Relaxed surfaces of Zr6Zn2MnRu3O2 (R-3m)

Miller indices refer to the conventional cell with roughly a = 8.6 Å, c = 20.9 Å. A slab's termination, or an adsorbate's site, needn't be the most stable one. Unless it was free, the lattice is the bulk crystal's, which may come from another functional.

A (0001) slab (4 Mn, 8 O, 12 Ru, 8 Zn and 24 Zr atoms, net moment 4.7 μB), relaxed in r2SCAN with the first 21 atoms held:
56
Lattice="8.5195 0 0 -4.2597 7.3781 0 0 0 27.3422" pbc="T T F"
Zr 4.26 0.538 11.954
Zr 2.596 3.42 11.954
Zr 5.924 3.42 11.954
O 2.13 1.23 12.43
O 6.39 1.23 12.43
Zn 0 4.919 12.43
O 4.26 4.919 12.43
Zr 0 1.921 12.905
Zr -2.596 6.417 12.905
Zr 2.596 6.417 12.905
Ru -1.452 4.081 14.437
Ru 1.452 4.081 14.437
Ru 0 6.595 14.437
Zr 2.626 1.516 14.629
Zr 5.893 1.516 14.629
Zr 4.26 4.345 14.629
Mn 0 0 15.202
Zn 0 2.459 15.898
O 4.26 2.459 15.898
Zn -2.13 6.148 15.898
Zn 2.13 6.148 15.898
Ru 2.641 1.525 7.731
Ru 5.878 1.525 7.731
Zr 0 1.926 7.725
Ru 4.26 4.328 7.731
Zr -2.591 6.415 7.725
Zr 2.591 6.415 7.725
Mn 0 4.919 8.356
O 0 0 8.888
Zn -2.119 3.695 8.946
Zn 2.119 3.695 8.946
Zn 0 7.366 8.946
Mn 4.26 2.459 9.667
Zr 1.644 0.949 10.191
Zr 6.876 0.949 10.191
Zr 4.26 5.48 10.191
Ru 0 3.243 10.419
Ru -1.452 5.757 10.419
Ru 1.452 5.757 10.419
Mn 0 4.919 16.639
Zr 4.26 0.52 17.062
Zr 2.58 3.429 17.062
Zr 5.939 3.429 17.062
Ru 1.431 0.826 17.506
Ru 7.089 0.826 17.506
Ru 4.26 5.726 17.506
Zr 0 3.049 18.791
Zr -1.62 5.854 18.791
Zr 1.62 5.854 18.791
O 4.26 0.001 19.406
O 2.131 3.688 19.406
O 6.389 3.688 19.406
Zr 2.665 1.538 19.589
Zr 5.855 1.538 19.589
Zr 4.26 4.301 19.589
Zn 0 0 19.667

A (0001) slab (4 Mn, 8 O, 12 Ru, 8 Zn and 24 Zr atoms, net moment 2 μB), relaxed in r2SCAN with the first 25 atoms held:
56
Lattice="8.5195 0 0 -4.2597 7.3781 0 0 0 28.3014" pbc="T T F"
Zn 0 0 11.665
O 4.26 0 11.665
O -2.13 3.689 11.665
O 2.13 3.689 11.665
Zr 2.596 1.499 12.14
Zr 5.924 1.499 12.14
Zr 4.26 4.381 12.14
Ru 0 1.676 13.672
Ru -2.808 6.54 13.672
Ru 2.808 6.54 13.672
Zr -1.633 3.976 13.864
Zr 1.633 3.976 13.864
Zr 0 6.805 13.864
Mn 4.26 2.459 14.437
Zn 2.13 1.23 15.133
Zn 6.39 1.23 15.133
O 0 4.919 15.133
Zn 4.26 4.919 15.133
Mn 0 0 15.83
Zr 0 3.033 16.402
Zr -1.633 5.862 16.402
Zr 1.633 5.862 16.402
Ru 4.26 0.783 16.594
Ru 2.808 3.297 16.594
Ru 5.711 3.297 16.594
Mn 0 0 7.732
Zn 0 2.521 8.374
O 4.26 2.459 8.398
Zn -2.077 6.118 8.374
Zn 2.077 6.118 8.374
Mn 0 4.919 9.031
Zr 4.26 0.644 9.394
Zr 2.687 3.367 9.394
Zr 5.832 3.367 9.394
Ru 1.48 0.855 9.716
Ru 7.039 0.855 9.716
Ru 4.26 5.669 9.716
Zr 0 2.997 11.211
Zr -1.664 5.88 11.211
Zr 1.664 5.88 11.211
Zr 1.66 0.959 18.08
Zr 6.859 0.959 18.08
Zr 4.26 5.461 18.08
O 0 2.456 18.611
Zn 4.26 2.459 18.638
O -2.132 6.15 18.611
O 2.132 6.15 18.611
Zr -1.708 3.933 19.053
Zr 1.708 3.933 19.053
Zr 0 6.891 19.053
Ru 2.659 1.535 20.506
Ru 5.86 1.535 20.506
Ru 4.26 4.308 20.506
Zr 0 1.775 20.729
Zr -2.722 6.49 20.729
Zr 2.722 6.49 20.729

A (10-11) slab (8 Mn, 16 O, 24 Ru, 16 Zn and 48 Zr atoms), relaxed in r2SCAN with the first 42 atoms held:
112
Lattice="8.5195 0 0 0 14.72 0 0 0 27.9988" pbc="T T F"
Zr 1.633 3.384 11.442
Zr 6.886 3.384 11.442
Zr 2.626 10.744 11.442
Zr 5.893 10.744 11.442
Zr 0 0.535 11.47
Zr 4.26 7.895 11.47
Ru 2.808 5.73 12.993
Ru 5.711 5.73 12.993
Ru 1.452 13.09 12.993
Ru 7.068 13.09 12.993
Mn 4.26 3.417 13.062
Mn 0 10.777 13.062
Zr 2.596 0.931 13.2
Zr 5.924 0.931 13.2
Zr 0 5.46 13.178
Zr 1.664 8.291 13.2
Zr 6.855 8.291 13.2
Zr 4.26 12.82 13.178
Ru 0 2.434 13.545
Ru 4.26 9.794 13.545
Zn 2.13 3.662 14.454
Zn 6.39 3.662 14.454
O 0 7.342 14.454
Zn 4.26 7.342 14.454
Zn 2.13 11.022 14.454
Zn 6.39 11.022 14.454
Zn 0 14.702 14.454
O 4.26 14.702 14.454
Ru 4.26 4.89 15.363
Ru 0 12.25 15.363
Zr 4.26 1.864 15.729
Zr 1.664 6.393 15.708
Zr 6.855 6.393 15.708
Zr 0 9.224 15.729
Zr 2.596 13.753 15.708
Zr 5.924 13.753 15.708
Mn 0 3.907 15.846
Mn 4.26 11.267 15.846
Ru 1.452 1.594 15.915
Ru 7.068 1.594 15.915
Ru 2.808 8.954 15.915
Ru 5.711 8.954 15.915
Zn 4.26 2.472 7.647
Zn 0 9.832 7.647
O 0 2.362 7.734
Zn 1.993 6.096 7.664
Zn 6.527 6.096 7.664
O 4.26 9.722 7.734
Zn 2.267 13.456 7.664
Zn 6.252 13.456 7.664
Ru 4.26 0.036 8.529
Ru 0 7.396 8.529
Zr 1.648 1.585 8.702
Zr 6.871 1.585 8.702
Zr 0 4.239 8.69
Zr 2.611 8.945 8.702
Zr 5.908 8.945 8.702
Zr 4.26 11.599 8.69
Mn 4.26 6.305 8.895
Mn 0 13.665 8.895
Ru 2.773 4.031 9.045
Ru 5.746 4.031 9.045
Ru 1.487 11.391 9.045
Ru 7.033 11.391 9.045
Zr 4.26 1.891 10.532
Zr 1.626 6.409 10.532
Zr 6.894 6.409 10.532
Zr 0 9.251 10.532
Zr 2.634 13.769 10.532
Zr 5.886 13.769 10.532
O 2.117 1.211 10.944
O 6.403 1.211 10.944
O 0 4.892 10.941
O 2.143 8.571 10.944
O 6.377 8.571 10.944
O 4.26 12.252 10.941
Zn 4.26 4.888 11.005
Zn 0 12.248 11.005
Zr 4.26 6.792 17.445
Zr 0 14.152 17.445
Zr 2.628 3.925 17.45
Zr 5.891 3.925 17.45
Zr 1.631 11.285 17.45
Zr 6.888 11.285 17.45
O 4.26 2.439 17.941
O 2.157 6.106 17.943
O 6.363 6.106 17.943
O 0 9.799 17.941
O 2.103 13.466 17.943
O 6.417 13.466 17.943
Zn 0 2.428 17.956
Zn 4.26 9.788 17.956
Zr 2.637 0.907 18.407
Zr 5.883 0.907 18.407
Zr 1.623 8.267 18.407
Zr 6.897 8.267 18.407
Zr 0 5.419 18.451
Zr 4.26 12.779 18.451
Ru 1.596 3.384 19.848
Ru 6.923 3.384 19.848
Ru 2.664 10.744 19.848
Ru 5.856 10.744 19.848
Mn 0 0.973 20.093
Zr 4.26 2.957 20.148
Zr 2.628 5.738 20.111
Zr 5.892 5.738 20.111
Mn 4.26 8.333 20.093
Zr 0 10.317 20.148
Zr 1.632 13.098 20.111
Zr 6.888 13.098 20.111
Ru 0 7.342 20.246
Ru 4.26 14.702 20.246

A (01-12) slab (8 Mn, 16 O, 24 Ru, 16 Zn and 48 Zr atoms), relaxed in r2SCAN with the first 38 atoms held:
112
Lattice="8.5195 0 0 0 17.0076 0 0 0 26.5564" pbc="T T F"
Zr 0 2.126 11.314
Zr 0 10.63 11.314
Zr 1.664 4.731 12.007
Zr 6.855 4.731 12.007
Zr 1.633 8.014 12.012
Zr 6.886 8.014 12.012
Zr 1.664 13.234 12.007
Zr 6.855 13.234 12.007
Zr 1.633 16.518 12.012
Zr 6.886 16.518 12.012
Zr 4.26 6.374 12.679
Zr 4.26 14.877 12.679
Mn 4.26 0.855 12.918
Mn 4.26 9.358 12.918
Ru 4.26 3.584 13.038
Ru 4.26 12.088 13.038
Zn 2.13 2.134 13.519
Zn 6.39 2.134 13.519
O 2.13 6.386 13.519
O 6.39 6.386 13.519
Zn 2.13 10.638 13.519
Zn 6.39 10.638 13.519
O 2.13 14.89 13.519
O 6.39 14.89 13.519
Ru 0 0.684 13.999
Ru 0 9.187 13.999
Mn 0 3.413 14.119
Mn 0 11.917 14.119
Zr 0 6.398 14.358
Zr 0 14.902 14.358
Zr 2.626 4.757 15.025
Zr 5.893 4.757 15.025
Zr 2.596 8.041 15.03
Zr 5.924 8.041 15.03
Zr 2.626 13.261 15.025
Zr 5.893 13.261 15.025
Zr 2.596 16.545 15.03
Zr 5.924 16.545 15.03
Zn 1.887 6.236 7.645
Zn 6.632 6.236 7.645
Zn 1.887 14.739 7.645
Zn 6.632 14.739 7.645
O 2.25 2.067 7.744
O 6.27 2.067 7.744
O 2.25 10.571 7.744
O 6.27 10.571 7.744
Mn 4.26 7.462 8.086
Mn 4.26 15.966 8.086
Ru 4.26 4.947 8.199
Ru 4.26 13.451 8.199
Zr 4.26 2.315 8.301
Zr 4.26 10.819 8.301
Zr 1.706 0.562 9.014
Zr 6.814 0.562 9.014
Zr 1.707 3.705 8.99
Zr 6.812 3.705 8.99
Zr 1.706 9.066 9.014
Zr 6.814 9.066 9.014
Zr 1.707 12.209 8.99
Zr 6.812 12.209 8.99
Zr 0 6.375 9.836
Zr 0 14.879 9.836
Ru 2.783 6.368 10.053
Ru 5.736 6.368 10.053
Ru 2.783 14.872 10.053
Ru 5.736 14.872 10.053
O 0 -0.001 10.463
Zn 4.26 0.026 10.452
O 0 4.243 10.475
O 0 8.503 10.463
Zn 4.26 8.53 10.452
O 0 12.747 10.475
Zn 4.26 4.252 10.596
Zn 4.26 12.755 10.596
Ru 2.791 2.126 10.985
Ru 5.729 2.126 10.985
Ru 2.791 10.63 10.985
Ru 5.729 10.63 10.985
Zr 4.26 2.109 15.813
Zr 4.26 10.613 15.813
Ru 1.47 2.166 16.112
Ru 7.05 2.166 16.112
Ru 1.47 10.67 16.112
Ru 7.05 10.67 16.112
Zn 0 4.321 16.535
Zn 0 8.463 16.453
Zn 0 12.825 16.535
Zn 0 16.967 16.453
O 4.26 0.02 16.555
O 4.26 4.232 16.582
O 4.26 8.524 16.555
O 4.26 12.736 16.582
Ru 1.553 6.39 17.086
Ru 6.966 6.39 17.086
Ru 1.553 14.894 17.086
Ru 6.966 14.894 17.086
Zr 4.26 6.386 17.2
Zr 4.26 14.89 17.2
Zr 2.438 0.35 18.048
Zr 6.082 0.35 18.048
Zr 2.525 3.773 17.967
Zr 5.994 3.773 17.967
Zr 2.438 8.854 18.048
Zr 6.082 8.854 18.048
Zr 2.525 12.277 17.967
Zr 5.994 12.277 17.967
Zr 0 2.072 18.61
Zr 0 10.576 18.61
Ru 0 8.096 18.946
Ru 0 16.6 18.946
Mn 0 5.363 18.983
Mn 0 13.867 18.983

A (02-21) slab (8 Mn, 16 O, 24 Ru, 16 Zn and 48 Zr atoms, net moment 1 μB), relaxed in r2SCAN with the first 42 atoms held:
112
Lattice="8.5195 0 0 4.2597 14.0902 0 0 0 29.3489" pbc="T T F"
Zr 2.626 2.373 11.799
Zr 5.893 2.373 11.799
Zr 8.519 4.141 11.897
Mn 4.26 7.433 11.859
Zr 6.855 11.327 12.691
Zr 10.183 11.327 12.691
Ru 8.519 6.816 12.764
O 4.26 1.288 12.949
Zn 8.519 1.288 12.949
Zn 6.39 8.333 12.949
Zn 10.649 8.333 12.949
Ru 4.26 9.849 13.133
Zr 2.596 5.339 13.206
Zr 5.924 5.339 13.206
Mn 8.519 9.233 14.038
Zr 4.26 12.525 14.001
Zr 2.626 0.203 14.099
Zr 5.893 0.203 14.099
Ru 1.452 3.009 14.29
Ru 7.068 3.009 14.29
Zr 4.26 2.866 14.584
O 4.26 5.132 14.765
Zn 8.519 5.132 14.765
O 6.39 12.177 14.765
O 10.649 12.177 14.765
Zr 4.26 7.398 14.946
Ru 7.068 7.255 15.24
Ru 9.971 7.255 15.24
Zr 5.893 10.062 15.431
Zr 11.146 10.062 15.431
Mn 8.519 1.031 15.492
Zr 8.519 11.83 15.529
Zr 2.596 4.925 16.323
Zr 5.924 4.925 16.323
Ru 4.26 0.415 16.396
Zn 2.13 1.932 16.581
Zn 6.39 1.932 16.581
O 4.26 8.977 16.581
Zn 8.519 8.977 16.581
Ru 8.519 3.448 16.766
Zr 5.924 13.028 16.839
Zr 11.115 13.028 16.839
Zn 4.26 3.895 7.589
O 8.519 3.95 7.725
O 6.226 10.72 7.694
O 10.813 10.72 7.694
Zr 8.519 6.008 7.79
Ru 2.777 5.941 8.207
Ru 5.743 5.941 8.207
Zr 6.841 8.872 8.317
Zr 10.198 8.872 8.317
Mn 8.519 14.073 8.276
Zr 4.26 10.782 8.391
Zr 1.641 3.69 8.993
Zr 6.879 3.69 8.993
Zn 4.26 7.803 9.177
O 8.519 7.696 9.279
Zn 2.114 0.702 9.35
Zn 6.405 0.702 9.35
Zr 6.851 11.823 9.435
Zr 10.188 11.823 9.435
Ru 4.26 13.195 9.388
Ru 4.26 2.237 9.537
Mn 8.519 1.566 10.441
Zr 4.26 4.868 10.392
Zr 6.901 6.619 10.5
Zr 10.138 6.619 10.5
Ru 5.729 9.394 10.644
Ru 11.31 9.394 10.644
Zr 8.519 9.324 10.949
O 2.113 4.471 11.121
O 6.407 4.471 11.121
O 8.519 11.573 11.097
Zn 4.26 11.497 11.207
Zr 8.519 13.783 11.331
Ru 5.718 13.658 11.627
Ru 11.321 13.658 11.627
Zr 8.519 6.144 17.621
Mn 4.26 2.822 17.718
Zr 2.621 7.889 17.735
Zr 5.898 7.889 17.735
Ru 7.052 10.7 17.934
Ru 9.987 10.7 17.934
Zr 4.26 10.563 18.202
Zn 8.519 12.826 18.324
O 2.112 5.785 18.401
O 6.408 5.785 18.401
O 4.26 12.806 18.415
Zr 8.519 0.954 18.569
Ru 2.81 0.851 18.94
Ru 5.709 0.851 18.94
Zr 1.61 3.673 19.016
Zr 6.91 3.673 19.016
Mn 8.519 8.708 19.142
Zr 4.26 5.405 19.175
Zr 6.01 12.496 19.93
Zr 11.029 12.496 19.93
Ru 4.26 7.958 19.994
O 8.519 2.548 20.198
Zn 6.378 9.544 20.196
Zn 10.661 9.544 20.196
Ru 8.519 11.205 20.29
Zn 4.26 2.562 20.386
Zr 6.876 6.598 20.463
Zr 10.163 6.598 20.463
Zr 8.519 13.598 21.109
Zr 1.726 1.473 21.174
Zr 6.793 1.473 21.174
Mn 4.26 10.345 21.286
Ru 2.613 4.355 21.371
Ru 5.906 4.355 21.371
Zr 8.519 4.201 21.719
